Relaxed point defects in YAlC (Cmcm)

Each is one defect in a periodic cell, named by the atoms that it adds and removes. Nearby atoms may have rearranged, and its site needn't be the most stable one. Unless it was free, the lattice is the bulk crystal's, which may come from another functional.

One interstitial Li atom (Al16C16LiY16), relaxed in r2SCAN+D4 with the lattice free:
49
Lattice="-8.4977 5.7647 0.0095 3.4024 -11.5159 5.0353 -6.8053 23.0481 0.037" pbc="T T T"
Li -6.798 11.509 0.035
C -6.794 9.622 1.236
C -0.005 -2.007 1.275
Al -1.69 -0.837 1.255
Y -3.403 1.981 1.298
C -1.716 3.742 1.306
C -5.096 3.778 1.304
Al -6.807 4.933 1.3
Al -3.394 4.931 1.302
Y -5.092 7.73 1.284
Y -8.481 7.758 1.275
C -3.382 9.493 1.297
Y -10.179 13.518 1.301
C -8.494 15.341 1.319
C -5.1 15.319 1.316
Al -10.211 16.463 1.313
Al -6.788 16.517 1.315
Y -8.495 19.246 1.281
Y -11.922 19.268 1.279
C -10.204 21.057 1.285
Al -11.899 22.23 1.302
Y -13.609 25.051 1.314
Al -8.577 10.684 1.415
Al -5.014 10.67 1.396
Y -6.805 13.667 1.397
Y -3.388 -2.165 3.709
Al -5.179 0.832 3.709
Al -1.616 0.818 3.69
Y 1.729 -7.766 3.826
Al 0.018 -4.961 3.792
C -1.698 -3.839 3.787
Y -0.014 -2.016 3.804
C -6.811 2.009 3.809
Y -1.712 3.744 3.83
Y -5.101 3.772 3.821
Al -6.799 6.571 3.803
Al -3.386 6.569 3.805
C -5.096 7.724 3.802
C -8.477 7.76 3.799
Y -6.79 9.521 3.807
Y -3.389 9.499 3.828
Al -5.099 12.32 3.84
C -10.188 13.509 3.831
Al -10.21 18.033 3.827
C -11.898 19.231 3.827
C -3.398 1.88 3.869
Al -8.503 12.339 3.851
C -6.795 13.493 3.858
Y -8.503 15.304 3.862
